Relaxed structures from a DFT study of a neutral B atom on Ge's site in clean Ge(001)-2×1

They can include metastable forms and reference structures, such as a clean host or a free molecule. Learned potentials proposed many of the starting structures, and made any amorphous part.

A slab (BGe111H16), relaxed in r2SCAN+rVV10 with the first 32 atoms held:
128
Lattice="11.3144 0 0 0 11.3144 0 0 0 32.5" pbc="T T F"
H 3.415 0.586 6
H 9.072 0.586 6
H 5.071 2.242 6
H 10.728 2.242 6
H 0.586 3.415 6
H 6.244 3.415 6
H 2.242 5.071 6
H 7.899 5.071 6
H 3.415 6.244 6
H 9.072 6.244 6
H 5.071 7.899 6
H 10.728 7.899 6
H 0.586 9.072 6
H 6.244 9.072 6
H 2.242 10.728 6
H 7.899 10.728 6
Ge 4.243 1.414 7
Ge 9.9 1.414 7
Ge 1.414 4.243 7
Ge 7.072 4.243 7
Ge 4.243 7.072 7
Ge 9.9 7.072 7
Ge 1.414 9.9 7
Ge 7.072 9.9 7
Ge 0 0 8.414
Ge 5.657 0 8.414
Ge 2.829 2.829 8.414
Ge 8.486 2.829 8.414
Ge 0 5.657 8.414
Ge 5.657 5.657 8.414
Ge 2.829 8.486 8.414
Ge 8.486 8.486 8.414
Ge 1.414 1.414 9.818
Ge 7.072 1.414 9.823
Ge 4.243 4.243 9.823
Ge 9.899 4.244 9.818
Ge 1.415 7.072 9.823
Ge 7.073 7.07 9.818
Ge 4.243 9.9 9.818
Ge 9.9 9.9 9.823
Ge 2.829 0 11.23
Ge 8.486 0 11.239
Ge 5.657 2.828 11.239
Ge 11.313 2.83 11.229
Ge 2.829 5.657 11.239
Ge 8.486 5.657 11.235
Ge 0 8.486 11.239
Ge 5.659 8.485 11.229
Ge 4.238 1.411 12.646
Ge 9.903 1.42 12.644
Ge 1.409 4.239 12.644
Ge 7.073 4.245 12.649
Ge 4.248 7.075 12.644
Ge 9.899 7.07 12.649
Ge 1.419 9.903 12.646
Ge 7.069 9.894 12.644
Ge 0.008 0.011 14.061
Ge 2.822 2.826 14.063
Ge 8.488 2.83 14.067
Ge 5.662 5.664 14.067
Ge 11.31 5.65 14.067
Ge 2.835 8.488 14.063
Ge 8.484 8.484 14.067
Ge 5.649 11.304 14.061
Ge 1.416 1.418 15.491
Ge 7.066 1.404 15.457
Ge 4.236 4.248 15.46
Ge 9.894 4.244 15.491
Ge 1.421 7.067 15.46
Ge 7.077 7.07 15.491
Ge 4.241 9.896 15.491
Ge 9.905 9.91 15.457
Ge 2.829 0 16.92
Ge 8.486 0 16.881
Ge 5.652 2.826 16.863
Ge 11.312 2.832 16.917
Ge 2.829 5.657 16.893
Ge 8.486 5.657 16.929
Ge 0.006 8.489 16.863
Ge 5.66 8.482 16.917
Ge 4.258 1.433 18.305
Ge 9.871 1.418 18.309
Ge 7.043 4.215 18.299
Ge 1.407 4.268 18.318
Ge 4.25 7.046 18.319
Ge 9.929 7.1 18.299
Ge 1.399 9.881 18.305
Ge 7.101 9.897 18.309
Ge 5.721 0.045 19.713
Ge 2.828 2.844 19.724
Ge 8.485 2.853 19.747
Ge 2.83 8.471 19.724
Ge 8.487 8.462 19.747
Ge 11.251 11.269 19.713
Ge 5.652 5.621 19.754
Ge 0.006 5.694 19.754
Ge 1.349 1.413 21.035
Ge 4.309 9.902 21.036
Ge 9.74 4.437 21.131
Ge 7.232 6.878 21.132
Ge 7.094 1.443 21.204
Ge 4.225 4.221 21.203
Ge 1.432 7.094 21.203
Ge 9.878 9.872 21.204
B 8.486 5.657 22.292
Ge 2.829 0 22.413
Ge 11.24 2.908 22.398
Ge 5.733 8.406 22.399
Ge 8.486 0.001 22.678
Ge 5.706 2.883 22.666
Ge 2.829 5.658 22.676
Ge 11.266 8.431 22.667
Ge 7.242 4.57 23.668
Ge 9.728 6.744 23.669
Ge 4.278 1.312 23.991
Ge 10.063 1.367 24.02
Ge 1.232 4.305 23.998
Ge 4.426 7.01 23.999
Ge 1.379 10.003 23.99
Ge 6.907 9.951 24.02
Ge 9.238 3.552 24.722
Ge 7.73 7.764 24.72
Ge 2.11 2.151 24.778
Ge 3.548 9.164 24.778
Ge 10.804 5.338 25.514
Ge 6.169 5.976 25.514
Ge 0.465 0.419 25.607
Ge 5.192 10.896 25.608

A slab (BGe111H16), relaxed in r2SCAN+rVV10 with the first 32 atoms held:
128
Lattice="11.3144 0 0 0 11.3144 0 0 0 32.5" pbc="T T F"
H 3.415 0.586 6
H 9.072 0.586 6
H 5.071 2.242 6
H 10.728 2.242 6
H 0.586 3.415 6
H 6.244 3.415 6
H 2.242 5.071 6
H 7.899 5.071 6
H 3.415 6.244 6
H 9.072 6.244 6
H 5.071 7.899 6
H 10.728 7.899 6
H 0.586 9.072 6
H 6.244 9.072 6
H 2.242 10.728 6
H 7.899 10.728 6
Ge 4.243 1.414 7
Ge 9.9 1.414 7
Ge 1.414 4.243 7
Ge 7.072 4.243 7
Ge 4.243 7.072 7
Ge 9.9 7.072 7
Ge 1.414 9.9 7
Ge 7.072 9.9 7
Ge 0 0 8.414
Ge 5.657 0 8.414
Ge 2.829 2.829 8.414
Ge 8.486 2.829 8.414
Ge 0 5.657 8.414
Ge 5.657 5.657 8.414
Ge 2.829 8.486 8.414
Ge 8.486 8.486 8.414
Ge 1.415 1.415 9.816
Ge 7.071 1.414 9.823
Ge 4.243 4.243 9.829
Ge 9.9 4.243 9.815
Ge 1.414 7.071 9.823
Ge 7.071 7.071 9.816
Ge 4.243 9.9 9.815
Ge 9.9 9.9 9.825
Ge 2.83 0 11.227
Ge 8.485 0.001 11.242
Ge 0 2.83 11.227
Ge 5.66 2.825 11.246
Ge 2.825 5.66 11.246
Ge 8.486 5.656 11.227
Ge 0.001 8.485 11.243
Ge 5.656 8.486 11.227
Ge 4.239 1.403 12.648
Ge 9.906 1.422 12.643
Ge 1.403 4.239 12.648
Ge 7.082 4.248 12.648
Ge 4.248 7.082 12.648
Ge 9.895 7.063 12.644
Ge 1.422 9.906 12.643
Ge 7.063 9.895 12.644
Ge 0.008 0.009 14.059
Ge 2.82 2.82 14.059
Ge 8.506 2.841 14.072
Ge 5.661 5.661 14.061
Ge 11.3 5.65 14.074
Ge 2.842 8.506 14.072
Ge 8.472 8.472 14.058
Ge 5.65 11.3 14.074
Ge 7.074 1.421 15.445
Ge 4.238 4.239 15.446
Ge 1.421 7.074 15.444
Ge 9.896 9.896 15.434
Ge 1.415 1.415 15.491
Ge 9.902 4.245 15.526
Ge 7.066 7.066 15.491
Ge 4.246 9.902 15.526
Ge 8.489 -0.001 16.847
Ge -0.001 8.489 16.846
Ge 2.833 0.032 16.948
Ge 0.032 2.833 16.948
Ge 5.657 2.829 16.861
Ge 2.828 5.657 16.861
Ge 8.454 5.653 16.949
Ge 5.653 8.454 16.948
Ge 9.882 1.391 18.283
Ge 4.25 1.495 18.338
Ge 1.495 4.25 18.338
Ge 6.988 4.238 18.337
Ge 4.238 6.988 18.337
Ge 9.924 7.094 18.28
Ge 1.391 9.882 18.283
Ge 7.093 9.923 18.28
Ge 0.007 0.007 19.712
Ge 5.673 0.026 19.698
Ge 8.412 2.766 19.69
Ge 0.026 5.674 19.698
Ge 2.766 8.412 19.69
Ge 8.527 8.526 19.697
Ge 3.047 3.047 19.867
Ge 5.481 5.481 19.879
Ge 1.497 1.498 20.971
Ge 9.866 4.214 20.977
Ge 7.05 7.053 20.955
Ge 4.212 9.868 20.977
Ge 6.998 1.439 21.211
B 4.263 4.262 21.162
Ge 1.441 6.997 21.211
Ge 9.924 9.923 21.202
Ge 11.308 2.82 22.38
Ge 8.478 5.671 22.373
Ge 5.668 8.481 22.372
Ge 2.818 11.31 22.381
Ge 5.485 3.013 22.45
Ge 3.015 5.484 22.45
Ge 8.462 0.018 22.648
Ge 0.019 8.461 22.648
Ge 4.101 1.503 23.901
Ge 1.507 4.099 23.9
Ge 7.159 4.202 23.889
Ge 4.207 7.156 23.889
Ge 9.864 1.558 23.966
Ge 9.752 7.104 23.967
Ge 7.107 9.749 23.967
Ge 1.562 9.859 23.969
Ge 10.66 4.957 24.697
Ge 6.361 6.356 24.721
Ge 4.96 10.656 24.697
Ge 0.701 0.696 24.751
Ge 2.391 2.389 25.54
Ge 8.903 3.295 25.522
Ge 3.299 8.898 25.524
Ge 8.048 8.045 25.59

A slab (BGe111H16), relaxed in r2SCAN+rVV10 with the first 32 atoms held:
128
Lattice="11.3144 0 0 0 11.3144 0 0 0 32.5" pbc="T T F"
H 3.415 0.586 6
H 9.072 0.586 6
H 5.071 2.242 6
H 10.728 2.242 6
H 0.586 3.415 6
H 6.244 3.415 6
H 2.242 5.071 6
H 7.899 5.071 6
H 3.415 6.244 6
H 9.072 6.244 6
H 5.071 7.899 6
H 10.728 7.899 6
H 0.586 9.072 6
H 6.244 9.072 6
H 2.242 10.728 6
H 7.899 10.728 6
Ge 4.243 1.414 7
Ge 9.9 1.414 7
Ge 1.414 4.243 7
Ge 7.072 4.243 7
Ge 4.243 7.072 7
Ge 9.9 7.072 7
Ge 1.414 9.9 7
Ge 7.072 9.9 7
Ge 0 0 8.414
Ge 5.657 0 8.414
Ge 2.829 2.829 8.414
Ge 8.486 2.829 8.414
Ge 0 5.657 8.414
Ge 5.657 5.657 8.414
Ge 2.829 8.486 8.414
Ge 8.486 8.486 8.414
Ge 1.414 1.414 9.816
Ge 7.072 1.414 9.823
Ge 4.243 4.243 9.829
Ge 9.9 4.243 9.815
Ge 1.414 7.072 9.823
Ge 7.071 7.071 9.816
Ge 4.243 9.9 9.815
Ge 9.9 9.9 9.825
Ge 2.83 0 11.227
Ge 8.485 0.001 11.243
Ge 0 2.83 11.227
Ge 5.66 2.825 11.246
Ge 2.825 5.66 11.246
Ge 8.486 5.656 11.227
Ge 0.001 8.485 11.243
Ge 5.656 8.486 11.227
Ge 4.238 1.404 12.648
Ge 9.906 1.423 12.644
Ge 1.404 4.238 12.648
Ge 7.083 4.247 12.648
Ge 4.247 7.083 12.648
Ge 9.894 7.064 12.643
Ge 1.423 9.906 12.644
Ge 7.064 9.894 12.643
Ge 0.014 0.014 14.058
Ge 2.825 2.825 14.061
Ge 8.501 2.836 14.074
Ge 11.295 5.645 14.072
Ge 5.666 5.666 14.058
Ge 2.836 8.501 14.074
Ge 8.477 8.478 14.059
Ge 5.645 11.295 14.072
Ge 7.065 1.412 15.445
Ge 4.247 4.248 15.447
Ge 1.412 7.065 15.445
Ge 9.904 9.904 15.434
Ge 1.42 1.42 15.492
Ge 9.898 4.241 15.526
Ge 7.071 7.071 15.491
Ge 4.241 9.898 15.526
Ge 11.311 8.487 16.846
Ge 8.487 11.312 16.847
Ge 2.833 0.032 16.949
Ge 0.032 2.833 16.949
Ge 5.657 2.829 16.861
Ge 2.829 5.658 16.861
Ge 8.454 5.653 16.948
Ge 5.653 8.454 16.948
Ge 9.877 1.393 18.281
Ge 4.249 1.498 18.337
Ge 1.498 4.249 18.337
Ge 6.991 4.236 18.337
Ge 4.236 6.991 18.338
Ge 9.918 7.095 18.283
Ge 1.393 9.877 18.28
Ge 7.095 9.918 18.283
Ge 5.72 0.074 19.69
Ge 8.46 2.813 19.699
Ge 0.074 5.72 19.69
Ge 2.813 8.46 19.698
Ge 8.479 8.479 19.712
Ge 11.274 11.274 19.697
Ge 3.006 3.006 19.878
Ge 5.439 5.439 19.867
Ge 1.434 1.436 20.955
Ge 9.931 4.275 20.977
Ge 6.988 6.99 20.971
Ge 4.272 9.934 20.977
Ge 7.047 1.488 21.211
B 4.224 4.223 21.162
Ge 1.489 7.046 21.211
Ge 9.878 9.876 21.202
Ge 2.815 0.008 22.372
Ge 0.005 2.817 22.372
Ge 8.489 5.668 22.382
Ge 5.666 8.492 22.38
Ge 5.473 3.002 22.45
Ge 3.003 5.471 22.45
Ge 8.468 0.024 22.648
Ge 0.025 8.467 22.648
Ge 4.284 1.327 23.888
Ge 1.33 4.279 23.888
Ge 6.982 4.385 23.902
Ge 4.388 6.979 23.902
Ge 10.051 1.38 23.966
Ge 9.942 6.924 23.969
Ge 6.928 9.935 23.966
Ge 1.383 10.049 23.966
Ge 2.131 2.126 24.721
Ge 9.144 3.527 24.696
Ge 3.53 9.141 24.696
Ge 7.791 7.785 24.754
Ge 10.902 5.186 25.523
Ge 6.097 6.094 25.542
Ge 5.191 10.897 25.521
Ge 0.441 0.438 25.588

A slab (BGe111H16), relaxed in r2SCAN+rVV10 with the first 32 atoms held:
128
Lattice="11.3144 0 0 0 11.3144 0 0 0 32.5" pbc="T T F"
H 3.415 0.586 6
H 9.072 0.586 6
H 5.071 2.242 6
H 10.728 2.242 6
H 0.586 3.415 6
H 6.244 3.415 6
H 2.242 5.071 6
H 7.899 5.071 6
H 3.415 6.244 6
H 9.072 6.244 6
H 5.071 7.899 6
H 10.728 7.899 6
H 0.586 9.072 6
H 6.244 9.072 6
H 2.242 10.728 6
H 7.899 10.728 6
Ge 4.243 1.414 7
Ge 9.9 1.414 7
Ge 1.414 4.243 7
Ge 7.072 4.243 7
Ge 4.243 7.072 7
Ge 9.9 7.072 7
Ge 1.414 9.9 7
Ge 7.072 9.9 7
Ge 0 0 8.414
Ge 5.657 0 8.414
Ge 2.829 2.829 8.414
Ge 8.486 2.829 8.414
Ge 0 5.657 8.414
Ge 5.657 5.657 8.414
Ge 2.829 8.486 8.414
Ge 8.486 8.486 8.414
Ge 1.415 1.415 9.819
Ge 7.072 1.414 9.822
Ge 4.243 4.243 9.822
Ge 9.9 4.243 9.817
Ge 1.414 7.071 9.822
Ge 7.072 7.072 9.823
Ge 4.243 9.9 9.817
Ge 9.9 9.9 9.822
Ge 2.83 -0.001 11.231
Ge 8.485 -0.001 11.239
Ge -0.001 2.83 11.231
Ge 5.658 2.829 11.239
Ge 2.829 5.658 11.239
Ge 8.489 5.654 11.235
Ge -0.001 8.485 11.239
Ge 5.654 8.489 11.234
Ge 4.242 1.411 12.644
Ge 9.903 1.417 12.643
Ge 1.411 4.242 12.644
Ge 7.076 4.243 12.649
Ge 4.243 7.077 12.649
Ge 9.901 7.066 12.649
Ge 1.417 9.903 12.643
Ge 7.066 9.901 12.649
Ge 0.002 0.002 14.061
Ge 5.655 0.005 14.073
Ge 2.821 2.821 14.059
Ge 8.494 2.827 14.07
Ge 0.005 5.655 14.073
Ge 5.664 5.665 14.062
Ge 2.827 8.494 14.07
Ge 8.474 8.474 14.061
Ge 4.241 4.242 15.446
Ge 9.894 9.894 15.448
Ge 1.412 1.412 15.483
Ge 7.078 1.416 15.481
Ge 9.903 4.244 15.485
Ge 1.416 7.078 15.481
Ge 7.069 7.069 15.495
Ge 4.244 9.903 15.485
Ge 2.827 0.001 16.914
Ge 0.001 2.827 16.914
Ge 5.663 2.858 16.881
Ge 2.857 5.663 16.881
Ge 8.491 5.652 16.921
Ge 5.652 8.491 16.92
Ge 11.285 8.485 16.887
Ge 8.485 11.286 16.887
Ge 4.268 1.438 18.284
Ge 9.882 1.39 18.293
Ge 1.438 4.268 18.285
Ge 7.035 4.272 18.329
Ge 4.272 7.036 18.329
Ge 9.87 7.107 18.332
Ge 1.389 9.882 18.293
Ge 7.107 9.87 18.331
Ge 5.671 0.004 19.701
Ge 8.428 2.782 19.699
Ge 2.912 2.912 19.701
Ge 0.003 5.671 19.702
Ge 2.782 8.428 19.699
Ge 11.282 11.283 19.724
Ge 5.815 5.816 19.843
Ge 8.358 8.358 19.846
Ge 1.454 1.456 21.003
Ge 9.81 4.276 21.011
B 7.086 7.087 20.953
Ge 4.275 9.812 21.01
Ge 7.049 1.388 21.199
Ge 4.325 4.324 21.173
Ge 1.388 7.049 21.199
Ge 9.862 9.862 21.175
Ge 8.307 5.865 22.182
Ge 5.863 8.308 22.181
Ge 11.288 2.862 22.393
Ge 2.86 11.289 22.392
Ge 5.652 2.842 22.647
Ge 2.843 5.651 22.646
Ge 11.296 8.486 22.654
Ge 8.487 11.294 22.654
Ge 7.243 4.285 23.857
Ge 9.672 7.093 23.872
Ge 4.288 7.241 23.855
Ge 7.094 9.669 23.872
Ge 4.104 1.454 23.996
Ge 9.868 1.555 23.97
Ge 1.456 4.103 23.996
Ge 1.557 9.867 23.971
Ge 10.585 4.957 24.673
Ge 4.959 10.583 24.674
Ge 0.699 0.698 24.779
Ge 6.365 6.362 24.776
Ge 8.892 3.316 25.496
Ge 3.318 8.89 25.496
Ge 2.391 2.389 25.608
Ge 8.071 8.068 25.59

A slab (BGe111H16), relaxed in r2SCAN+rVV10 with the first 32 atoms held:
128
Lattice="11.3144 0 0 0 11.3144 0 0 0 32.5" pbc="T T F"
H 3.415 0.586 6
H 9.072 0.586 6
H 5.071 2.242 6
H 10.728 2.242 6
H 0.586 3.415 6
H 6.244 3.415 6
H 2.242 5.071 6
H 7.899 5.071 6
H 3.415 6.244 6
H 9.072 6.244 6
H 5.071 7.899 6
H 10.728 7.899 6
H 0.586 9.072 6
H 6.244 9.072 6
H 2.242 10.728 6
H 7.899 10.728 6
Ge 4.243 1.414 7
Ge 9.9 1.414 7
Ge 1.414 4.243 7
Ge 7.072 4.243 7
Ge 4.243 7.072 7
Ge 9.9 7.072 7
Ge 1.414 9.9 7
Ge 7.072 9.9 7
Ge 0 0 8.414
Ge 5.657 0 8.414
Ge 2.829 2.829 8.414
Ge 8.486 2.829 8.414
Ge 0 5.657 8.414
Ge 5.657 5.657 8.414
Ge 2.829 8.486 8.414
Ge 8.486 8.486 8.414
Ge 1.414 1.414 9.819
Ge 7.072 1.414 9.822
Ge 4.243 4.243 9.822
Ge 9.9 4.243 9.817
Ge 1.414 7.072 9.822
Ge 7.071 7.071 9.823
Ge 4.243 9.9 9.817
Ge 9.9 9.9 9.822
Ge 8.485 -0.001 11.239
Ge 5.658 2.829 11.239
Ge 11.313 2.829 11.231
Ge 2.829 5.658 11.239
Ge 8.489 5.654 11.235
Ge -0.001 8.485 11.239
Ge 5.654 8.489 11.235
Ge 2.829 11.313 11.231
Ge 4.24 1.412 12.643
Ge 9.901 1.418 12.644
Ge 1.412 4.24 12.643
Ge 7.077 4.242 12.649
Ge 4.242 7.077 12.649
Ge 9.9 7.066 12.649
Ge 1.418 9.901 12.644
Ge 7.066 9.9 12.649
Ge 0.007 0.007 14.059
Ge 5.649 0.001 14.07
Ge 2.826 2.827 14.061
Ge 8.488 2.824 14.073
Ge 0.001 5.649 14.07
Ge 5.669 5.669 14.061
Ge 2.823 8.488 14.073
Ge 8.478 8.479 14.062
Ge 4.249 4.249 15.448
Ge 9.901 9.902 15.446
Ge 1.416 1.417 15.483
Ge 7.065 1.412 15.481
Ge 9.899 4.24 15.485
Ge 1.412 7.065 15.481
Ge 7.074 7.074 15.495
Ge 4.24 9.899 15.485
Ge 2.828 0.001 16.914
Ge 0.001 2.828 16.914
Ge 5.658 2.858 16.887
Ge 2.857 5.658 16.888
Ge 8.491 5.652 16.921
Ge 5.652 8.491 16.921
Ge 11.285 8.48 16.881
Ge 8.48 11.286 16.881
Ge 4.261 1.439 18.293
Ge 9.875 1.391 18.285
Ge 1.439 4.261 18.293
Ge 7.036 4.273 18.331
Ge 4.273 7.036 18.331
Ge 9.871 7.107 18.329
Ge 1.391 9.875 18.284
Ge 7.107 9.871 18.329
Ge 5.715 0.047 19.699
Ge 8.472 2.825 19.702
Ge 2.86 2.861 19.725
Ge 0.047 5.715 19.699
Ge 2.825 8.472 19.701
Ge 11.231 11.231 19.7
Ge 5.785 5.785 19.846
Ge 8.327 8.328 19.843
Ge 1.372 1.374 21.002
Ge 9.867 4.333 21.011
B 7.056 7.057 20.953
Ge 4.331 9.868 21.01
Ge 7.094 1.44 21.199
Ge 4.281 4.281 21.175
Ge 1.441 7.094 21.199
Ge 9.819 9.819 21.172
Ge 8.279 5.837 22.182
Ge 5.835 8.281 22.181
Ge 11.281 2.856 22.393
Ge 2.854 11.283 22.392
Ge 11.301 8.492 22.646
Ge 8.492 11.3 22.646
Ge 5.657 2.848 22.654
Ge 2.849 5.656 22.654
Ge 7.05 4.472 23.872
Ge 9.858 6.901 23.857
Ge 4.474 7.049 23.872
Ge 6.902 9.855 23.855
Ge 4.277 1.272 23.971
Ge 10.04 1.373 23.997
Ge 1.274 4.274 23.97
Ge 1.374 10.04 23.996
Ge 9.186 3.558 24.673
Ge 3.559 9.185 24.673
Ge 2.131 2.129 24.779
Ge 7.783 7.779 24.776
Ge 10.828 5.251 25.496
Ge 5.254 10.825 25.496
Ge 0.439 0.438 25.609
Ge 6.075 6.074 25.59

A slab (BGe111H16), relaxed in r2SCAN+rVV10 with the first 32 atoms held:
128
Lattice="11.3144 0 0 0 11.3144 0 0 0 32.5" pbc="T T F"
H 3.415 0.586 6
H 9.072 0.586 6
H 5.071 2.242 6
H 10.728 2.242 6
H 0.586 3.415 6
H 6.244 3.415 6
H 2.242 5.071 6
H 7.899 5.071 6
H 3.415 6.244 6
H 9.072 6.244 6
H 5.071 7.899 6
H 10.728 7.899 6
H 0.586 9.072 6
H 6.244 9.072 6
H 2.242 10.728 6
H 7.899 10.728 6
Ge 4.243 1.414 7
Ge 9.9 1.414 7
Ge 1.414 4.243 7
Ge 7.072 4.243 7
Ge 4.243 7.072 7
Ge 9.9 7.072 7
Ge 1.414 9.9 7
Ge 7.072 9.9 7
Ge 0 0 8.414
Ge 5.657 0 8.414
Ge 2.829 2.829 8.414
Ge 8.486 2.829 8.414
Ge 0 5.657 8.414
Ge 5.657 5.657 8.414
Ge 2.829 8.486 8.414
Ge 8.486 8.486 8.414
Ge 1.415 1.416 9.816
Ge 7.072 1.411 9.825
Ge 4.239 4.244 9.825
Ge 9.904 4.242 9.819
Ge 1.414 7.07 9.822
Ge 7.071 7.076 9.819
Ge 4.244 9.9 9.816
Ge 9.899 9.899 9.822
Ge 2.832 0.003 11.226
Ge 0.009 2.83 11.237
Ge 5.66 2.831 11.239
Ge 2.82 5.655 11.248
Ge 8.484 5.655 11.226
Ge 5.659 8.495 11.237
Ge 11.312 8.483 11.238
Ge 8.484 11.306 11.248
Ge 4.241 1.411 12.64
Ge 9.905 1.419 12.637
Ge 7.077 4.248 12.643
Ge 4.249 7.075 12.637
Ge 9.893 7.063 12.64
Ge 1.419 9.906 12.631
Ge 1.41 4.237 12.672
Ge 7.066 9.896 12.672
Ge 2.838 8.497 14.05
Ge 0.007 0.004 14.052
Ge 5.657 0.027 14.086
Ge 2.851 2.823 14.084
Ge 8.498 2.836 14.061
Ge 11.279 5.646 14.083
Ge 5.66 5.664 14.063
Ge 8.47 8.446 14.082
Ge 1.416 7.073 15.428
Ge 9.895 9.894 15.43
Ge 1.414 1.414 15.475
Ge 7.06 1.475 15.483
Ge 4.297 4.222 15.483
Ge 9.847 4.259 15.525
Ge 7.084 7.013 15.525
Ge 4.248 9.904 15.475
Ge 8.488 0.013 16.831
Ge 2.84 5.658 16.829
Ge 11.288 8.458 16.837
Ge 2.849 0.021 16.902
Ge 11.304 2.829 16.897
Ge 5.658 8.475 16.897
Ge 5.828 2.998 17
Ge 8.314 5.484 17.057
Ge 4.321 1.488 18.238
B 7.049 4.22 18.239
Ge 9.866 7.034 18.24
Ge 9.825 1.446 18.279
Ge 1.438 4.268 18.261
Ge 4.275 6.993 18.275
Ge 1.387 9.873 18.253
Ge 7.097 9.924 18.26
Ge 8.257 2.958 19.492
Ge 5.821 5.461 19.49
Ge 5.673 0.031 19.677
Ge 11.279 0.003 19.664
Ge 2.902 2.885 19.673
Ge 0.007 5.678 19.681
Ge 2.79 8.407 19.656
Ge 8.55 8.531 19.674
Ge 9.818 4.204 20.904
Ge 7.089 7.032 20.893
Ge 1.446 1.437 20.956
Ge 4.217 9.87 20.951
Ge 7.065 1.465 21.108
Ge 4.336 4.282 21.111
Ge 1.398 7.053 21.172
Ge 9.926 9.928 21.172
Ge 11.274 2.822 22.308
Ge 5.661 8.439 22.297
Ge 8.496 5.665 22.351
Ge 2.833 11.309 22.364
Ge 8.475 0.037 22.582
Ge 5.661 2.834 22.621
Ge 2.869 5.654 22.584
Ge 0.007 8.493 22.633
Ge 9.868 1.567 23.937
Ge 1.431 4.097 23.875
Ge 4.231 7.216 23.931
Ge 7.079 9.752 23.866
Ge 4.089 1.464 23.955
Ge 7.236 4.213 23.951
Ge 9.744 7.124 23.95
Ge 1.573 9.868 23.964
Ge 0.697 0.701 24.723
Ge 10.623 4.981 24.712
Ge 6.374 6.359 24.733
Ge 4.947 10.621 24.706
Ge 2.36 2.42 25.526
Ge 8.037 8.097 25.538
Ge 8.949 3.278 25.559
Ge 3.291 8.916 25.553

A slab (BGe111H16), relaxed in r2SCAN+rVV10 with the first 32 atoms held:
128
Lattice="11.3144 0 0 0 11.3144 0 0 0 32.5" pbc="T T F"
H 3.415 0.586 6
H 9.072 0.586 6
H 5.071 2.242 6
H 10.728 2.242 6
H 0.586 3.415 6
H 6.244 3.415 6
H 2.242 5.071 6
H 7.899 5.071 6
H 3.415 6.244 6
H 9.072 6.244 6
H 5.071 7.899 6
H 10.728 7.899 6
H 0.586 9.072 6
H 6.244 9.072 6
H 2.242 10.728 6
H 7.899 10.728 6
Ge 4.243 1.414 7
Ge 9.9 1.414 7
Ge 1.414 4.243 7
Ge 7.072 4.243 7
Ge 4.243 7.072 7
Ge 9.9 7.072 7
Ge 1.414 9.9 7
Ge 7.072 9.9 7
Ge 0 0 8.414
Ge 5.657 0 8.414
Ge 2.829 2.829 8.414
Ge 8.486 2.829 8.414
Ge 0 5.657 8.414
Ge 5.657 5.657 8.414
Ge 2.829 8.486 8.414
Ge 8.486 8.486 8.414
Ge 1.415 1.416 9.816
Ge 7.072 1.411 9.825
Ge 4.239 4.244 9.825
Ge 9.904 4.242 9.819
Ge 1.414 7.07 9.822
Ge 7.07 7.075 9.819
Ge 4.244 9.901 9.816
Ge 9.898 9.899 9.822
Ge 2.831 0.003 11.226
Ge 0.009 2.83 11.237
Ge 5.659 2.831 11.239
Ge 2.82 5.655 11.248
Ge 8.484 5.655 11.226
Ge 5.659 8.495 11.237
Ge 11.312 8.483 11.238
Ge 8.484 11.306 11.248
Ge 4.24 1.413 12.64
Ge 9.903 1.42 12.637
Ge 7.077 4.248 12.643
Ge 4.247 7.076 12.637
Ge 9.892 7.064 12.64
Ge 1.42 9.905 12.632
Ge 1.41 4.237 12.672
Ge 7.066 9.896 12.672
Ge 0.011 0.009 14.05
Ge 5.652 0.022 14.084
Ge 2.855 2.829 14.086
Ge 8.493 2.831 14.063
Ge 11.274 5.641 14.082
Ge 5.664 5.67 14.06
Ge 2.832 8.492 14.052
Ge 8.475 8.451 14.083
Ge 1.407 7.066 15.429
Ge 9.901 9.902 15.429
Ge 1.418 1.419 15.475
Ge 7.05 1.469 15.483
Ge 4.303 4.232 15.483
Ge 9.842 4.255 15.525
Ge 7.088 7.019 15.525
Ge 4.242 9.9 15.475
Ge 8.486 0.012 16.829
Ge 2.841 5.66 16.832
Ge 11.286 8.459 16.837
Ge 2.849 0.02 16.902
Ge 11.303 2.829 16.897
Ge 5.658 8.475 16.897
Ge 5.826 2.999 17
Ge 8.313 5.485 17.057
Ge 4.317 1.492 18.238
B 7.048 4.22 18.239
Ge 9.862 7.037 18.24
Ge 9.821 1.446 18.275
Ge 1.438 4.268 18.26
Ge 4.275 6.996 18.279
Ge 1.387 9.872 18.252
Ge 7.096 9.924 18.26
Ge 8.289 2.993 19.49
Ge 5.787 5.428 19.492
Ge 5.713 0.073 19.673
Ge 2.859 2.844 19.676
Ge 0.045 5.721 19.674
Ge 2.831 8.451 19.664
Ge 8.506 8.492 19.681
Ge 11.236 11.275 19.656
Ge 9.857 4.263 20.894
Ge 7.03 6.991 20.903
Ge 1.381 1.39 20.95
Ge 4.263 9.934 20.956
Ge 7.112 1.507 21.11
Ge 4.294 4.235 21.107
Ge 1.443 7.096 21.172
Ge 9.882 9.882 21.171
Ge 11.264 2.835 22.297
Ge 5.648 8.447 22.308
Ge 2.819 0.007 22.364
Ge 8.49 5.671 22.352
Ge 8.483 0.038 22.583
Ge 5.664 2.831 22.621
Ge 2.867 5.644 22.581
Ge 0.008 8.491 22.632
Ge 10.046 1.398 23.932
Ge 1.269 4.246 23.865
Ge 4.398 7.035 23.939
Ge 6.928 9.911 23.874
Ge 4.297 1.257 23.956
Ge 7.045 4.405 23.951
Ge 9.957 6.912 23.952
Ge 1.384 10.055 23.964
Ge 2.14 2.114 24.706
Ge 9.191 3.541 24.733
Ge 7.813 7.789 24.712
Ge 3.533 9.179 24.721
Ge 10.929 5.203 25.537
Ge 5.252 10.841 25.525
Ge 0.433 0.458 25.553
Ge 6.109 6.116 25.561
